Relaxed surfaces of AgZnMn4Se8 (F-43m)

Miller indices refer to the conventional cell with roughly a = 10.7 Å. A slab's termination, or an adsorbate's site, needn't be the most stable one. Unless it was free, the lattice is the bulk crystal's, which may come from another functional.

A (100) slab with N added as an adsorbate (4 Ag, 16 Mn, 1 N, 32 Se and 4 Zn atoms, net moment 56.9 μB), relaxed in RPBE with the first 41 atoms held:
57
Lattice="7.691 0 0 0 15.3819 0 0 0 25.2767" pbc="T T F"
Se 0 2.445 6.718
Se 0 12.937 6.718
Se 3.845 5.583 7.032
Se 3.845 9.799 7.032
Se 3.845 2.211 7.087
Se 3.845 13.171 7.087
Mn 1.96 3.912 7.402
Mn 5.731 3.912 7.402
Mn 1.96 11.47 7.402
Mn 5.731 11.47 7.402
Ag 0 0 7.521
Se 0 5.597 7.468
Se 0 9.785 7.468
Zn 3.845 0 8.505
Zn 3.845 7.691 8.482
Se 1.719 3.845 9.884
Se 5.972 3.845 9.884
Se 1.719 11.536 9.884
Se 5.972 11.536 9.884
Mn 0 1.944 10.014
Mn 0 5.747 10.014
Mn 0 9.635 10.014
Mn 0 13.438 10.014
Se 1.771 0 10.136
Se 5.92 0 10.136
Se 1.771 7.691 10.136
Se 5.92 7.691 10.136
Ag 3.845 3.845 11.388
Ag 3.845 11.536 11.388
Se 0 1.771 12.64
Se 0 5.92 12.64
Se 0 9.462 12.64
Se 0 13.611 12.64
Mn 1.944 0 12.763
Mn 5.747 0 12.763
Mn 1.944 7.691 12.763
Mn 5.747 7.691 12.763
Se 3.845 1.719 12.892
Se 3.845 5.972 12.892
Se 3.845 9.41 12.892
Se 3.845 13.663 12.892
Zn 0 3.797 14.196
Zn 0 11.559 14.276
Mn 3.845 5.761 15.332
Se 2.274 0.017 15.427
Se 5.417 0.017 15.427
Se 2.169 7.676 15.386
Se 5.522 7.676 15.386
Mn 3.845 9.595 15.354
Mn 3.845 13.279 15.385
Se 2.14 3.926 15.696
Se 5.551 3.926 15.696
Mn 3.845 2.053 15.836
Se 2.135 11.458 15.752
Se 5.556 11.458 15.752
Ag 0 0.031 16.492
N 3.845 1.849 17.354

A (100) slab (4 Ag, 16 Mn, 32 Se and 4 Zn atoms, net moment 60 μB), relaxed in RPBE with the first 41 atoms held:
56
Lattice="7.691 0 0 0 15.3819 0 0 0 25.2767" pbc="T T F"
Se 0 2.445 6.718
Se 0 12.937 6.718
Se 3.845 5.583 7.032
Se 3.845 9.799 7.032
Se 3.845 2.211 7.087
Se 3.845 13.171 7.087
Mn 1.96 3.912 7.402
Mn 5.731 3.912 7.402
Mn 1.96 11.47 7.402
Mn 5.731 11.47 7.402
Ag 0 0 7.521
Se 0 5.597 7.468
Se 0 9.785 7.468
Zn 3.845 0 8.505
Zn 3.845 7.691 8.482
Se 1.719 3.845 9.884
Se 5.972 3.845 9.884
Se 1.719 11.536 9.884
Se 5.972 11.536 9.884
Mn 0 1.944 10.014
Mn 0 5.747 10.014
Mn 0 9.635 10.014
Mn 0 13.438 10.014
Se 1.771 0 10.136
Se 5.92 0 10.136
Se 1.771 7.691 10.136
Se 5.92 7.691 10.136
Ag 3.845 3.845 11.388
Ag 3.845 11.536 11.388
Se 0 1.771 12.64
Se 0 5.92 12.64
Se 0 9.462 12.64
Se 0 13.611 12.64
Mn 1.944 0 12.763
Mn 5.747 0 12.763
Mn 1.944 7.691 12.763
Mn 5.747 7.691 12.763
Se 3.845 1.719 12.892
Se 3.845 5.972 12.892
Se 3.845 9.41 12.892
Se 3.845 13.663 12.892
Zn 0 3.817 14.273
Zn 0 11.56 14.274
Mn 3.845 2.098 15.396
Mn 3.845 5.774 15.351
Se 2.169 7.69 15.387
Se 5.522 7.69 15.387
Mn 3.845 9.605 15.35
Mn 3.845 13.283 15.396
Se 2.288 0.005 15.506
Se 5.403 0.005 15.506
Se 2.133 3.92 15.753
Se 5.558 3.92 15.753
Se 2.133 11.458 15.751
Se 5.558 11.458 15.751
Ag 0 0.04 16.505

A (100) slab (4 Ag, 16 Mn, 32 Se and 4 Zn atoms, net moment 60 μB), relaxed in RPBE with the first 29 atoms held:
56
Lattice="7.691 0 0 0 15.3819 0 0 0 25.2767" pbc="T T F"
Ag 0 0 6.267
Se 2.135 3.923 7.026
Se 5.556 3.923 7.026
Se 2.135 11.459 7.026
Se 5.556 11.459 7.026
Se 2.289 0 7.265
Se 5.402 0 7.265
Mn 3.845 2.098 7.383
Mn 3.845 5.777 7.427
Se 2.168 7.691 7.389
Se 5.523 7.691 7.389
Mn 3.845 9.605 7.427
Mn 3.845 13.284 7.383
Zn 0 3.819 8.506
Zn 0 11.563 8.506
Se 3.845 1.719 9.884
Se 3.845 5.972 9.884
Se 3.845 9.41 9.884
Se 3.845 13.663 9.884
Mn 1.944 0 10.014
Mn 5.747 0 10.014
Mn 1.944 7.691 10.014
Mn 5.747 7.691 10.014
Se 0 1.771 10.136
Se 0 5.92 10.136
Se 0 9.462 10.136
Se 0 13.611 10.136
Ag 3.845 3.845 11.388
Ag 3.845 11.536 11.388
Se 1.762 7.691 12.651
Se 5.929 7.691 12.651
Mn 0 1.878 12.766
Se 1.662 3.812 12.83
Se 6.029 3.812 12.83
Mn 0 5.753 12.798
Mn 0 9.629 12.798
Se 1.662 11.57 12.83
Se 6.029 11.57 12.83
Mn 0 13.504 12.766
Se 1.786 0 12.869
Se 5.905 0 12.869
Zn 3.845 7.691 14.27
Zn 3.845 0 14.492
Ag 0 0 15.282
Mn 1.95 3.908 15.336
Mn 5.741 3.908 15.336
Se 0 5.598 15.309
Se 0 9.784 15.309
Mn 1.95 11.474 15.336
Mn 5.741 11.474 15.336
Se 3.845 5.574 15.68
Se 3.845 9.807 15.68
Se 3.845 2.244 15.764
Se 3.845 13.138 15.764
Se 0 2.475 16.087
Se 0 12.907 16.087

A (100) slab with H added as an adsorbate (4 Ag, 1 H, 16 Mn, 32 Se and 4 Zn atoms, net moment 61 μB), relaxed in RPBE with the first 29 atoms held:
57
Lattice="7.691 0 0 0 15.3819 0 0 0 25.2767" pbc="T T F"
Ag 0 0 6.267
Se 2.135 3.923 7.026
Se 5.556 3.923 7.026
Se 2.135 11.459 7.026
Se 5.556 11.459 7.026
Se 2.289 0 7.265
Se 5.402 0 7.265
Mn 3.845 2.098 7.383
Mn 3.845 5.777 7.427
Se 2.168 7.691 7.389
Se 5.523 7.691 7.389
Mn 3.845 9.605 7.427
Mn 3.845 13.284 7.383
Zn 0 3.819 8.506
Zn 0 11.563 8.506
Se 3.845 1.719 9.884
Se 3.845 5.972 9.884
Se 3.845 9.41 9.884
Se 3.845 13.663 9.884
Mn 1.944 0 10.014
Mn 5.747 0 10.014
Mn 1.944 7.691 10.014
Mn 5.747 7.691 10.014
Se 0 1.771 10.136
Se 0 5.92 10.136
Se 0 9.462 10.136
Se 0 13.611 10.136
Ag 3.845 3.845 11.388
Ag 3.845 11.536 11.388
Se 1.775 7.706 12.648
Se 5.916 7.706 12.648
Mn 0 1.95 12.699
Se 1.772 0.004 12.847
Se 5.919 0.004 12.847
Mn 0 5.783 12.813
Mn 0 9.613 12.795
Se 1.667 11.527 12.751
Se 6.024 11.527 12.751
Se 1.677 3.845 12.897
Se 6.014 3.845 12.897
Mn 0 13.459 12.902
Zn 3.845 7.747 14.266
Zn 3.845 15.047 14.252
Ag 0 0.391 15.289
Se 0 9.817 15.326
Mn 1.968 11.481 15.266
Mn 5.723 11.481 15.266
Mn 1.867 4.114 15.434
Mn 5.824 4.114 15.434
Se 0 5.823 15.355
Se 3.845 2.277 15.605
Se 0 13.118 15.584
Se 3.845 5.708 15.745
Se 3.845 9.829 15.705
Se 3.845 13.134 15.815
Se 0 2.711 16.41
H 3.845 1.931 17.048

A (100) slab with H added as an adsorbate (4 Ag, 1 H, 16 Mn, 32 Se and 4 Zn atoms, net moment 61 μB), relaxed in RPBE with the first 29 atoms held:
57
Lattice="7.691 0 0 0 15.3819 0 0 0 25.2767" pbc="T T F"
Se 0 2.445 6.718
Se 0 12.937 6.718
Se 3.845 5.583 7.032
Se 3.845 9.799 7.032
Se 3.845 2.211 7.087
Se 3.845 13.171 7.087
Mn 1.96 3.912 7.402
Mn 5.731 3.912 7.402
Mn 1.96 11.47 7.402
Mn 5.731 11.47 7.402
Ag 0 0 7.521
Se 0 5.597 7.468
Se 0 9.785 7.468
Zn 3.845 0 8.505
Zn 3.845 7.691 8.482
Se 1.719 3.845 9.884
Se 5.972 3.845 9.884
Se 1.719 11.536 9.884
Se 5.972 11.536 9.884
Mn 0 1.944 10.014
Mn 0 5.747 10.014
Mn 0 9.635 10.014
Mn 0 13.438 10.014
Se 1.771 0 10.136
Se 5.92 0 10.136
Se 1.771 7.691 10.136
Se 5.92 7.691 10.136
Ag 3.845 3.845 11.388
Ag 3.845 11.536 11.388
Se 7.665 5.913 12.65
Se 3.844 6.036 12.73
Se 3.864 9.363 12.722
Se 0.007 9.478 12.658
Se 7.667 1.775 12.807
Mn 1.913 7.708 12.817
Mn 5.788 7.703 12.795
Se 0.011 13.597 12.79
Se 3.858 13.7 12.83
Se 3.852 1.662 12.858
Mn 5.811 15.362 12.939
Mn 1.894 15.369 12.961
Zn 7.375 3.867 14.207
Zn 0.021 11.537 14.313
Mn 3.92 5.908 15.244
Mn 3.877 9.639 15.226
Mn 3.874 13.249 15.341
Mn 3.965 2.013 15.391
Se 2.209 7.744 15.394
Se 5.586 7.764 15.369
Se 2.064 3.962 15.505
Se 2.351 15.294 15.636
Se 5.456 15.257 15.628
Se 2.168 11.441 15.736
Se 5.575 11.441 15.748
Se 5.532 4.004 15.836
Ag 0.059 15.009 16.571
H 1.653 4.075 16.926

A (100) slab with N added as an adsorbate (4 Ag, 16 Mn, 1 N, 32 Se and 4 Zn atoms, net moment 56.9 μB), relaxed in RPBE with the first 29 atoms held:
57
Lattice="7.691 0 0 0 15.3819 0 0 0 25.2767" pbc="T T F"
Se 0 2.445 6.718
Se 0 12.937 6.718
Se 3.845 5.583 7.032
Se 3.845 9.799 7.032
Se 3.845 2.211 7.087
Se 3.845 13.171 7.087
Mn 1.96 3.912 7.402
Mn 5.731 3.912 7.402
Mn 1.96 11.47 7.402
Mn 5.731 11.47 7.402
Ag 0 0 7.521
Se 0 5.597 7.468
Se 0 9.785 7.468
Zn 3.845 0 8.505
Zn 3.845 7.691 8.482
Se 1.719 3.845 9.884
Se 5.972 3.845 9.884
Se 1.719 11.536 9.884
Se 5.972 11.536 9.884
Mn 0 1.944 10.014
Mn 0 5.747 10.014
Mn 0 9.635 10.014
Mn 0 13.438 10.014
Se 1.771 0 10.136
Se 5.92 0 10.136
Se 1.771 7.691 10.136
Se 5.92 7.691 10.136
Ag 3.845 3.845 11.388
Ag 3.845 11.536 11.388
Se 0 5.902 12.642
Se 3.846 6.038 12.685
Se 3.845 9.324 12.674
Se 0 9.457 12.653
Se 3.846 1.643 12.774
Se 0 1.709 12.796
Mn 1.904 7.681 12.771
Mn 5.787 7.681 12.771
Se 0 13.602 12.755
Se 3.846 13.662 12.94
Mn 1.934 15.324 12.87
Mn 5.758 15.324 12.87
Zn 0 11.558 14.249
Zn 0 3.802 14.298
Mn 3.846 5.769 15.189
Mn 3.846 9.61 15.17
Mn 3.846 2.098 15.294
Se 2.172 7.691 15.302
Se 5.52 7.691 15.302
Se 2.284 15.362 15.48
Se 5.407 15.362 15.48
Se 2.15 3.931 15.691
Se 5.541 3.931 15.69
Se 2.151 11.412 15.677
Se 5.54 11.412 15.677
Mn 3.846 13.3 15.855
Ag 0 0.016 16.525
N 3.845 13.479 17.376

A (100) slab with N added as an adsorbate (4 Ag, 16 Mn, 1 N, 32 Se and 4 Zn atoms, net moment 56.4 μB), relaxed in RPBE with the first 29 atoms held:
57
Lattice="7.691 0 0 0 15.3819 0 0 0 25.2767" pbc="T T F"
Ag 0 0 6.267
Se 2.135 3.923 7.026
Se 5.556 3.923 7.026
Se 2.135 11.459 7.026
Se 5.556 11.459 7.026
Se 2.289 0 7.265
Se 5.402 0 7.265
Mn 3.845 2.098 7.383
Mn 3.845 5.777 7.427
Se 2.168 7.691 7.389
Se 5.523 7.691 7.389
Mn 3.845 9.605 7.427
Mn 3.845 13.284 7.383
Zn 0 3.819 8.506
Zn 0 11.563 8.506
Se 3.845 1.719 9.884
Se 3.845 5.972 9.884
Se 3.845 9.41 9.884
Se 3.845 13.663 9.884
Mn 1.944 0 10.014
Mn 5.747 0 10.014
Mn 1.944 7.691 10.014
Mn 5.747 7.691 10.014
Se 0 1.771 10.136
Se 0 5.92 10.136
Se 0 9.462 10.136
Se 0 13.611 10.136
Ag 3.845 3.845 11.388
Ag 3.845 11.536 11.388
Se 1.767 7.683 12.633
Se 5.956 7.664 12.649
Se 6.075 3.859 12.663
Mn 0.004 13.486 12.682
Mn 0.071 1.96 12.801
Mn 0.063 5.726 12.762
Mn 7.689 9.637 12.791
Se 1.788 15.356 12.807
Se 5.959 0.006 12.859
Se 1.716 3.861 12.862
Se 1.661 11.579 12.869
Se 6.028 11.586 12.872
Zn 3.847 7.644 14.212
Zn 3.849 15.286 14.396
Mn 5.685 3.861 15.165
Se 0.002 5.517 15.27
Se 0.003 9.707 15.293
Ag 0.016 14.975 15.325
Se 0 2.224 15.353
Mn 1.948 11.393 15.386
Mn 5.749 11.394 15.389
Se 3.859 2.206 15.637
Se 3.866 5.513 15.625
Mn 1.915 3.873 15.733
Se 3.848 9.719 15.673
Se 3.847 13.086 15.755
Se 0.008 12.678 16.399
N 1.716 3.904 17.243

A (100) slab (4 Ag, 16 Mn, 32 Se and 4 Zn atoms, net moment 60 μB), relaxed in RPBE with the first 29 atoms held:
56
Lattice="7.691 0 0 0 15.3819 0 0 0 25.2767" pbc="T T F"
Se 0 2.445 6.718
Se 0 12.937 6.718
Se 3.845 5.583 7.032
Se 3.845 9.799 7.032
Se 3.845 2.211 7.087
Se 3.845 13.171 7.087
Mn 1.96 3.912 7.402
Mn 5.731 3.912 7.402
Mn 1.96 11.47 7.402
Mn 5.731 11.47 7.402
Ag 0 0 7.521
Se 0 5.597 7.468
Se 0 9.785 7.468
Zn 3.845 0 8.505
Zn 3.845 7.691 8.482
Se 1.719 3.845 9.884
Se 5.972 3.845 9.884
Se 1.719 11.536 9.884
Se 5.972 11.536 9.884
Mn 0 1.944 10.014
Mn 0 5.747 10.014
Mn 0 9.635 10.014
Mn 0 13.438 10.014
Se 1.771 0 10.136
Se 5.92 0 10.136
Se 1.771 7.691 10.136
Se 5.92 7.691 10.136
Ag 3.845 3.845 11.388
Ag 3.845 11.536 11.388
Se 0 5.915 12.65
Se 0 9.467 12.65
Se 3.846 6.041 12.698
Se 3.845 9.341 12.698
Se 3.845 1.667 12.812
Se 0 1.777 12.794
Mn 1.905 7.691 12.777
Mn 5.786 7.691 12.778
Se 0 13.605 12.794
Se 3.845 13.715 12.811
Mn 1.883 0 12.915
Mn 5.808 0 12.915
Zn 0 3.847 14.33
Zn 0 11.535 14.329
Mn 3.845 5.782 15.201
Mn 3.845 9.6 15.201
Mn 3.845 2.12 15.325
Se 2.167 7.691 15.316
Se 5.524 7.691 15.316
Mn 3.845 13.263 15.325
Se 2.307 0 15.553
Se 5.384 0 15.553
Se 2.151 3.957 15.719
Se 5.54 3.957 15.719
Se 2.151 11.425 15.718
Se 5.54 11.425 15.717
Ag 0 15.38 16.509

A (100) slab (4 Ag, 16 Mn, 32 Se and 4 Zn atoms, net moment 60 μB), relaxed in r2SCAN with the first 26 atoms held:
56
Lattice="7.5713 0 0 0 15.1427 0 0 0 25.1075" pbc="T T F"
Se 1.709 3.786 11.085
Se 5.863 3.786 11.085
Se 1.709 11.357 11.085
Se 5.863 11.357 11.085
Mn 0 1.906 11.206
Mn 0 5.666 11.206
Mn 0 9.477 11.206
Mn 0 13.237 11.206
Se 1.767 0 11.304
Se 5.804 0 11.304
Se 1.767 7.571 11.304
Se 5.804 7.571 11.304
Ag 3.786 3.786 12.554
Ag 3.786 11.357 12.554
Se 0 1.767 13.803
Se 0 5.804 13.803
Se 0 9.339 13.803
Se 0 13.375 13.803
Mn 1.906 0 13.901
Mn 5.666 0 13.901
Mn 1.906 7.571 13.901
Mn 5.666 7.571 13.901
Se 3.786 1.709 14.022
Se 3.786 5.863 14.022
Se 3.786 9.28 14.022
Se 3.786 13.434 14.022
Se 0 2.375 7.999
Se 0 12.767 7.999
Se 3.786 2.138 8.346
Se 3.786 5.529 8.3
Se 3.786 9.614 8.3
Se 3.786 13.005 8.346
Mn 1.935 3.853 8.621
Mn 5.636 3.853 8.621
Mn 1.935 11.29 8.621
Mn 5.636 11.29 8.621
Se 0 5.536 8.676
Se 0 9.606 8.676
Ag 0 0 8.877
Zn 3.786 0 9.731
Zn 3.786 7.571 9.731
Zn 0 3.761 15.367
Zn 0 11.382 15.367
Mn 3.786 2.065 16.503
Mn 3.786 5.678 16.467
Se 2.111 7.571 16.504
Se 5.46 7.571 16.504
Mn 3.786 9.464 16.467
Mn 3.786 13.078 16.503
Se 2.255 0 16.627
Se 5.316 0 16.627
Se 2.067 3.855 16.819
Se 5.505 3.855 16.819
Se 2.067 11.288 16.819
Se 5.505 11.288 16.819
Ag 0 0 17.533

A (100) slab (4 Ag, 16 Mn, 32 Se and 4 Zn atoms, net moment 60 μB), relaxed in r2SCAN with the first 29 atoms held:
56
Lattice="7.5713 0 0 0 15.1427 0 0 0 25.1075" pbc="T T F"
Se 0 2.375 6.749
Se 0 12.767 6.749
Se 3.786 5.529 7.05
Se 3.786 9.614 7.05
Se 3.786 2.138 7.096
Se 3.786 13.005 7.096
Mn 1.935 3.853 7.371
Mn 5.636 3.853 7.371
Se 0 5.536 7.426
Se 0 9.606 7.426
Mn 1.935 11.29 7.371
Mn 5.636 11.29 7.371
Ag 0 0 7.627
Zn 3.786 0 8.481
Zn 3.786 7.571 8.481
Se 1.709 3.786 9.835
Se 5.863 3.786 9.835
Se 1.709 11.357 9.835
Se 5.863 11.357 9.835
Mn 0 1.906 9.956
Mn 0 5.666 9.956
Mn 0 9.477 9.956
Mn 0 13.237 9.956
Se 1.767 0 10.054
Se 5.804 0 10.054
Se 1.767 7.571 10.054
Se 5.804 7.571 10.054
Ag 3.786 3.786 11.304
Ag 3.786 11.357 11.304
Se 0 5.796 12.561
Se 3.786 5.924 12.598
Se 3.786 9.219 12.598
Se 0 9.347 12.561
Se 3.786 1.659 12.686
Se 0 1.774 12.697
Mn 1.877 7.571 12.673
Mn 5.695 7.571 12.673
Se 0 13.369 12.697
Se 3.786 13.484 12.686
Mn 1.853 0 12.797
Mn 5.718 0 12.797
Zn 0 3.793 14.171
Zn 0 11.349 14.171
Mn 3.786 5.683 15.087
Mn 3.786 9.46 15.087
Mn 3.786 2.084 15.184
Se 2.112 7.571 15.198
Se 5.459 7.571 15.198
Mn 3.786 13.059 15.184
Se 2.276 0 15.419
Se 5.295 0 15.419
Se 2.083 3.882 15.545
Se 5.488 3.882 15.545
Se 2.083 11.261 15.545
Se 5.488 11.261 15.545
Ag 0 0 16.264

A (100) slab (4 Ag, 16 Mn, 32 Se and 4 Zn atoms, net moment 60 μB), relaxed in r2SCAN with the first 29 atoms held:
56
Lattice="7.5713 0 0 0 15.1427 0 0 0 25.1075" pbc="T T F"
Ag 0 0 6.324
Se 2.067 3.855 7.038
Se 5.505 3.855 7.038
Se 2.067 11.288 7.038
Se 5.505 11.288 7.038
Se 2.255 0 7.231
Se 5.316 0 7.231
Mn 3.786 2.065 7.354
Mn 3.786 5.678 7.391
Se 2.111 7.571 7.354
Se 5.46 7.571 7.354
Mn 3.786 9.464 7.391
Mn 3.786 13.078 7.354
Zn 0 3.761 8.491
Zn 0 11.382 8.491
Se 3.786 1.709 9.835
Se 3.786 5.863 9.835
Se 3.786 9.28 9.835
Se 3.786 13.434 9.835
Mn 1.906 0 9.956
Mn 5.666 0 9.956
Mn 1.906 7.571 9.956
Mn 5.666 7.571 9.956
Se 0 1.767 10.054
Se 0 5.804 10.054
Se 0 9.339 10.054
Se 0 13.375 10.054
Ag 3.786 3.786 11.304
Ag 3.786 11.357 11.304
Se 1.763 7.571 12.56
Se 5.809 7.571 12.56
Mn 0 1.865 12.671
Se 1.658 3.769 12.703
Se 5.914 3.769 12.703
Mn 0 5.674 12.677
Mn 0 9.469 12.677
Se 1.658 11.374 12.703
Se 5.914 11.374 12.703
Mn 0 13.278 12.671
Se 1.787 0 12.755
Se 5.785 0 12.755
Zn 3.786 7.571 14.108
Zn 3.786 0 14.308
Ag 0 0 15.049
Mn 1.93 3.86 15.192
Mn 5.641 3.86 15.192
Se 0 5.546 15.175
Se 0 9.597 15.175
Mn 1.93 11.283 15.192
Mn 5.641 11.283 15.192
Se 3.786 5.527 15.507
Se 3.786 9.616 15.507
Se 3.786 2.178 15.571
Se 3.786 12.965 15.571
Se 0 2.41 15.87
Se 0 12.733 15.87

A (100) slab with H added as an adsorbate (4 Ag, 1 H, 16 Mn, 32 Se and 4 Zn atoms, net moment 61 μB), relaxed in r2SCAN with the first 29 atoms held:
57
Lattice="7.5713 0 0 0 15.1427 0 0 0 25.1075" pbc="T T F"
Ag 0 0 6.324
Se 2.067 3.855 7.038
Se 5.505 3.855 7.038
Se 2.067 11.288 7.038
Se 5.505 11.288 7.038
Se 2.255 0 7.231
Se 5.316 0 7.231
Mn 3.786 2.065 7.354
Mn 3.786 5.678 7.391
Se 2.111 7.571 7.354
Se 5.46 7.571 7.354
Mn 3.786 9.464 7.391
Mn 3.786 13.078 7.354
Zn 0 3.761 8.491
Zn 0 11.382 8.491
Se 3.786 1.709 9.835
Se 3.786 5.863 9.835
Se 3.786 9.28 9.835
Se 3.786 13.434 9.835
Mn 1.906 0 9.956
Mn 5.666 0 9.956
Mn 1.906 7.571 9.956
Mn 5.666 7.571 9.956
Se 0 1.767 10.054
Se 0 5.804 10.054
Se 0 9.339 10.054
Se 0 13.375 10.054
Ag 3.786 3.786 11.304
Ag 3.786 11.357 11.304
Mn 0 1.916 12.596
Se 1.773 7.588 12.559
Se 5.799 7.588 12.559
Se 1.661 11.353 12.646
Se 5.91 11.353 12.646
Se 1.773 0.014 12.749
Se 5.799 0.014 12.749
Mn 0 5.694 12.694
Mn 0 9.465 12.679
Se 1.672 3.78 12.766
Se 5.899 3.78 12.766
Mn 0 13.258 12.78
Zn 3.786 7.63 14.107
Zn 3.786 14.908 14.164
Ag 0 0.338 15.066
Mn 1.937 11.307 15.144
Mn 5.634 11.307 15.144
Se 0 5.75 15.216
Se 0 9.634 15.191
Mn 1.844 4.034 15.278
Mn 5.727 4.034 15.278
Se 3.786 2.165 15.424
Se 3.786 5.627 15.549
Se 3.786 9.65 15.529
Se 0 12.909 15.5
Se 3.786 12.974 15.636
Se 0 2.608 16.191
H 3.786 1.787 16.843

A (100) slab with H added as an adsorbate (4 Ag, 1 H, 16 Mn, 32 Se and 4 Zn atoms, net moment 61 μB), relaxed in r2SCAN with the first 29 atoms held:
57
Lattice="7.5713 0 0 0 15.1427 0 0 0 25.1075" pbc="T T F"
Se 0 2.375 6.749
Se 0 12.767 6.749
Se 3.786 5.529 7.05
Se 3.786 9.614 7.05
Se 3.786 2.138 7.096
Se 3.786 13.005 7.096
Mn 1.935 3.853 7.371
Mn 5.636 3.853 7.371
Se 0 5.536 7.426
Se 0 9.606 7.426
Mn 1.935 11.29 7.371
Mn 5.636 11.29 7.371
Ag 0 0 7.627
Zn 3.786 0 8.481
Zn 3.786 7.571 8.481
Se 1.709 3.786 9.835
Se 5.863 3.786 9.835
Se 1.709 11.357 9.835
Se 5.863 11.357 9.835
Mn 0 1.906 9.956
Mn 0 5.666 9.956
Mn 0 9.477 9.956
Mn 0 13.237 9.956
Se 1.767 0 10.054
Se 5.804 0 10.054
Se 1.767 7.571 10.054
Se 5.804 7.571 10.054
Ag 3.786 3.786 11.304
Ag 3.786 11.357 11.304
Se 0.015 1.794 12.645
Se 0.007 5.81 12.563
Se 3.799 5.901 12.634
Se 3.782 9.232 12.637
Se 7.548 9.346 12.56
Se 3.795 1.654 12.676
Mn 1.891 7.567 12.73
Mn 5.684 7.568 12.702
Se 7.553 13.37 12.696
Se 3.793 13.479 12.733
Mn 5.72 0.014 12.827
Mn 1.868 15.141 12.864
Zn 0.008 3.857 14.076
Zn 7.301 11.336 14.072
Mn 3.815 5.641 15.131
Mn 3.856 9.355 15.138
Mn 3.821 1.981 15.177
Mn 3.918 13.218 15.241
Se 2.151 7.529 15.3
Se 5.521 7.512 15.261
Se 2.018 11.27 15.339
Se 2.219 0.077 15.498
Se 5.515 0.144 15.456
Se 2.08 3.782 15.554
Se 5.532 3.799 15.563
Se 5.476 11.233 15.651
Ag 0.098 1.633 15.756
H 1.56 11.157 16.73

A (100) slab (4 Ag, 16 Mn, 32 Se and 4 Zn atoms, net moment 60 μB), relaxed in r2SCAN with the first 29 atoms held:
56
Lattice="7.5713 0 0 0 15.1427 0 0 0 25.1075" pbc="T T F"
Ag 0 0 6.324
Se 2.067 3.855 7.038
Se 5.505 3.855 7.038
Se 2.067 11.288 7.038
Se 5.505 11.288 7.038
Se 2.255 0 7.231
Se 5.316 0 7.231
Mn 3.786 2.065 7.354
Mn 3.786 5.678 7.391
Se 2.111 7.571 7.354
Se 5.46 7.571 7.354
Mn 3.786 9.464 7.391
Mn 3.786 13.078 7.354
Zn 0 3.761 8.491
Zn 0 11.382 8.491
Se 3.786 1.709 9.835
Se 3.786 5.863 9.835
Se 3.786 9.28 9.835
Se 3.786 13.434 9.835
Mn 1.906 0 9.956
Mn 5.666 0 9.956
Mn 1.906 7.571 9.956
Mn 5.666 7.571 9.956
Se 0 1.767 10.054
Se 0 5.804 10.054
Se 0 9.339 10.054
Se 0 13.375 10.054
Ag 3.786 3.786 11.304
Ag 3.786 11.357 11.304
Mn 0 1.88 12.603
Se 1.761 7.572 12.56
Se 5.81 7.572 12.56
Se 1.651 11.352 12.628
Se 5.92 11.352 12.628
Se 1.781 0.036 12.748
Se 5.791 0.036 12.748
Se 1.658 3.759 12.743
Se 5.913 3.759 12.743
Mn 0 5.667 12.68
Mn 0 9.457 12.676
Mn 0 13.275 12.769
Zn 3.786 7.6 14.103
Zn 3.786 0.075 14.292
Ag 0 0.281 15.083
Mn 1.952 11.317 15.115
Mn 5.619 11.317 15.115
Mn 1.924 3.914 15.244
Mn 5.647 3.914 15.244
Se 0 5.603 15.172
Se 0 9.649 15.179
Se 3.786 5.585 15.525
Se 3.786 9.652 15.499
Se 0 12.883 15.478
Se 3.786 13.007 15.522
Se 3.786 2.222 15.592
Se 0 2.561 16.121

A (100) slab with N added as an adsorbate (4 Ag, 16 Mn, 1 N, 32 Se and 4 Zn atoms, net moment 59 μB), relaxed in r2SCAN with the first 29 atoms held:
57
Lattice="7.5713 0 0 0 15.1427 0 0 0 25.1075" pbc="T T F"
Se 0 2.375 6.749
Se 0 12.767 6.749
Se 3.786 5.529 7.05
Se 3.786 9.614 7.05
Se 3.786 2.138 7.096
Se 3.786 13.005 7.096
Mn 1.935 3.853 7.371
Mn 5.636 3.853 7.371
Se 0 5.536 7.426
Se 0 9.606 7.426
Mn 1.935 11.29 7.371
Mn 5.636 11.29 7.371
Ag 0 0 7.627
Zn 3.786 0 8.481
Zn 3.786 7.571 8.481
Se 1.709 3.786 9.835
Se 5.863 3.786 9.835
Se 1.709 11.357 9.835
Se 5.863 11.357 9.835
Mn 0 1.906 9.956
Mn 0 5.666 9.956
Mn 0 9.477 9.956
Mn 0 13.237 9.956
Se 1.767 0 10.054
Se 5.804 0 10.054
Se 1.767 7.571 10.054
Se 5.804 7.571 10.054
Ag 3.786 3.786 11.304
Ag 3.786 11.357 11.304
Se 0.016 5.803 12.54
Se 3.842 1.645 12.631
Se 0.024 1.792 12.633
Se 3.839 5.899 12.616
Se 3.779 9.223 12.634
Se 7.533 9.341 12.56
Mn 1.903 7.54 12.702
Mn 5.692 7.571 12.678
Se 7.567 13.348 12.725
Mn 1.879 0.024 12.842
Se 3.773 13.47 12.775
Mn 5.731 15.122 12.814
Zn 7.109 11.313 14.023
Zn 0.084 3.853 14.064
Mn 3.893 2.035 15.116
Mn 3.89 5.643 15.11
Mn 3.796 9.288 15.117
Se 5.573 7.521 15.211
Se 2.129 7.441 15.264
Mn 3.748 13.259 15.258
Se 5.459 0.073 15.401
Se 2.201 0.272 15.431
Se 2.165 3.821 15.511
Se 5.628 3.798 15.573
Se 5.278 11.307 15.609
Se 1.754 10.679 15.668
N 2.34 12.333 15.684
Ag 7.563 1.642 15.766
